Relaxed point defects in Ti3NbN4 (Pm-3m)

Each is one defect in a periodic cell, named by the atoms that it adds and removes. Nearby atoms may have rearranged, and its site needn't be the most stable one. Unless it was free, the lattice is the bulk crystal's, which may come from another functional.

Ag in place of one Ti atom (AgN36Nb9Ti26), relaxed in r2SCAN:
72
Lattice="0 -4.2852 -8.5703 -8.5703 0 4.2852 -4.2852 8.5703 0" pbc="T T T"
Ti -4.362 -2.137 -6.426
N -2.3 -2.149 -6.429
Ti -6.43 -0.006 -6.42
N -4.29 -0.042 -6.423
Ti -2.146 -0.01 -6.436
N -6.429 2.142 -6.419
Ti -4.288 2.072 -6.416
N -4.283 4.127 -6.428
Ti -6.425 4.295 -6.422
N -8.573 -2.138 -4.443
Ti -6.416 -2.135 -4.275
N -4.281 -2.14 -4.284
Ti -2.147 -2.147 -4.295
Nb -8.57 0.004 -4.289
N -6.429 0.004 -4.283
Nb -4.285 0.004 -4.28
N -2.138 0.001 -4.287
Ti -10.713 2.141 -4.264
N -8.568 2.145 -4.28
Ti -6.424 2.144 -4.284
N -4.28 2.144 -4.288
N -10.71 4.288 -4.281
Nb -8.563 4.285 -4.287
N -6.42 4.285 -4.285
Nb -4.28 4.284 -4.28
N -4.276 6.427 -4.124
Ti -4.282 2.144 -2.16
Ti -8.56 2.216 -2.153
Ag -8.566 -2.14 -2.141
N -6.263 -2.133 -2.139
Ti -6.423 -0.005 -2.146
N -4.275 0.003 -2.138
Ti -2.132 0.009 -2.137
N -8.566 0.162 -2.141
N -10.709 2.145 -2.142
N -6.419 2.148 -2.148
N -2.142 2.145 -2.148
Ti -10.703 4.3 -2.132
N -8.559 4.33 -2.145
Ti -6.418 4.295 -2.147
N -4.277 4.292 -2.135
Ti -8.487 6.426 -2.142
N -6.386 6.438 -2.134
Ti -4.289 6.442 -2.067
Nb -8.562 0.007 0.018
N -6.422 0 -0.004
Nb -4.282 0.002 0.001
N -2.142 0.004 0.006
Ti -10.707 2.15 -0.019
Ti -6.429 2.138 -0.011
N -4.288 2.142 -0.007
Ti -2.148 2.142 0.015
N -8.57 2.152 -0.05
N -10.713 4.291 0.006
Nb -8.577 4.288 -0.003
N -6.424 4.287 0.001
Nb -4.271 4.286 0.005
Ti -10.701 6.431 -0.011
N -8.561 6.432 0.009
Ti -6.42 6.436 0.014
N -4.279 6.422 0.052
N -8.567 0.002 2.144
Ti -6.432 -0.005 2.138
N -4.288 0.001 2.141
Ti -8.56 2.132 2.07
N -6.463 2.136 2.137
Ti -10.709 4.287 2.144
N -8.571 4.282 2.137
N -10.707 6.429 2.151
Ti -8.567 6.43 2.162
Nb -8.572 -0.002 4.27
N -10.707 4.283 4.282

Ag in place of one Nb atom (AgN36Nb8Ti27), relaxed in r2SCAN:
72
Lattice="0 -4.2852 -8.5703 -8.5703 0 4.2852 -4.2852 8.5703 0" pbc="T T T"
Ti -6.415 4.282 -6.451
N -4.281 -4.283 -6.425
Ti -4.286 -2.14 -6.424
N -2.14 -2.139 -6.425
Ti -6.423 0.002 -6.426
N -4.284 0.009 -6.427
Ti -2.142 0.008 -6.426
N -6.422 2.143 -6.428
Ti -4.284 2.184 -6.437
N -4.275 4.287 -6.304
Ag -8.563 -4.282 -4.283
Ti -6.463 -2.15 -4.284
N -4.288 -2.141 -4.281
Ti -2.141 -2.139 -4.279
N -8.567 -2.018 -4.29
N -10.708 0.002 -4.284
N -6.42 0.004 -4.283
Nb -4.263 -0.018 -4.304
N -2.14 0.005 -4.277
Nb -8.569 0.092 -4.307
Ti -6.433 2.144 -4.285
N -4.28 2.14 -4.282
Ti -10.733 2.154 -4.279
N -8.57 2.215 -4.289
N -10.586 4.294 -4.284
Nb -8.476 4.31 -4.286
N -6.354 4.291 -4.287
Nb -4.26 4.292 -4.193
Ti -8.563 -2.162 -2.15
N -8.573 0.001 -2.212
Ti -10.719 4.285 -2.179
N -6.423 -2.143 -2.144
Ti -4.283 -2.141 -2.142
Ti -6.426 0.001 -2.131
N -4.283 0.001 -2.146
Ti -2.128 0.001 -2.1
N -10.711 2.147 -2.14
Ti -8.568 2.136 -2.143
N -6.423 2.145 -2.141
N -2.138 2.142 -2.143
Ti -4.279 2.153 -2.141
N -8.565 4.288 -2.137
Ti -6.424 4.289 -2.15
N -4.277 4.288 -2.07
N -6.426 6.431 -2.139
Ti -4.287 6.452 -2.133
Nb -8.589 -0.002 -0.089
N -8.567 -2.14 0.001
N -6.495 -0.004 0.003
Nb -4.373 -0.019 0.006
N -2.26 -0.005 0.001
Ti -10.708 2.146 -0.001
N -8.567 2.149 -0.001
Ti -6.416 2.142 0.003
N -4.281 2.074 0.006
Ti -2.118 2.136 -0.002
Nb -4.276 4.195 0.023
N -10.711 4.285 -0.005
Nb -8.587 4.306 0.02
N -6.429 4.285 0.003
N -4.282 6.307 0.008
Ti -10.709 6.427 -0.004
N -8.56 6.43 -0.002
Ti -6.384 6.441 0
N -8.574 0.002 2.022
N -6.427 2.146 2.145
Ti -10.708 4.283 2.143
N -8.563 4.28 2.143
N -10.708 6.429 2.143
Ti -8.562 6.428 2.143
Ti -6.433 0.006 2.163
Ti -8.568 2.106 2.154

Ag in place of one N atom (AgN35Nb9Ti27), relaxed in r2SCAN:
72
Lattice="0 -4.2852 -8.5703 -8.5703 0 4.2852 -4.2852 8.5703 0" pbc="T T T"
N -2.14 -0.009 -8.563
Ti -4.257 -2.145 -6.428
N -2.234 -2.146 -6.434
N -4.293 -0.004 -6.427
Ti -2.14 0.027 -6.421
N -6.42 2.14 -6.431
Ti -4.304 2.137 -6.417
Ti -6.439 4.262 -6.439
N -4.286 4.277 -6.42
Ti -6.435 -2.15 -4.563
N -8.578 -2.146 -4.288
N -4.287 -2.135 -4.288
Ti -2.139 -2.141 -4.283
Nb -8.568 -0.007 -4.282
N -6.43 0.005 -4.295
Nb -4.291 0 -4.286
N -2.139 -0.006 -4.275
Ti -10.703 2.143 -4.309
N -8.558 2.145 -4.275
N -4.282 2.144 -4.284
Ti -2.153 2.13 -4.259
Ti -6.412 2.159 -4.309
Nb -12.85 4.286 -4.274
N -10.715 4.283 -4.279
Nb -8.579 4.298 -4.273
N -6.425 4.296 -4.293
Nb -4.271 4.289 -4.282
Ti -6.434 0.281 -2.152
Ti -4.26 2.153 -2.151
Ti -8.288 6.441 -2.151
Ti -8.846 -2.152 -2.133
Ag -6.424 -2.141 -2.141
N -8.571 -0.003 -2.147
N -4.278 0.013 -2.147
Ti -2.125 0.026 -2.128
N -10.716 2.05 -2.135
Ti -8.566 2.144 -2.141
N -2.143 2.149 -2.137
N -6.417 2.24 -2.147
Ti -10.701 4.008 -2.13
N -8.563 4.292 -2.136
Ti -6.423 4.263 -2.147
N -4.271 4.293 -2.141
N -6.329 6.436 -2.134
Ti -4.306 6.436 -2.14
Nb -8.556 -0.009 -0.01
N -6.419 0.006 -0.004
Nb -4.283 0.004 -0.008
N -2.139 0.002 0.001
N -8.576 2.144 -0.007
Ti -6.429 2.146 0.026
N -4.287 2.145 -0.01
Ti -2.147 2.135 -0.021
N -10.703 4.283 0.012
Nb -8.565 4.297 -0.001
N -6.424 4.298 -0.004
Nb -4.282 4.287 0.001
N -12.847 6.424 0.005
N -8.556 6.436 0.005
Ti -6.416 6.44 0.023
N -4.276 6.429 0.012
Ti -10.699 6.439 0.28
N -6.43 2.152 2.049
N -8.558 0.011 2.143
Ti -6.424 0.002 2.144
Ti -8.592 2.157 2.129
N -8.567 4.287 2.144
Ti -6.434 4.31 2.136
N -8.575 8.563 2.144
Ti -10.7 4.265 2.152
N -10.703 6.423 2.239
Ti -8.542 6.416 2.158
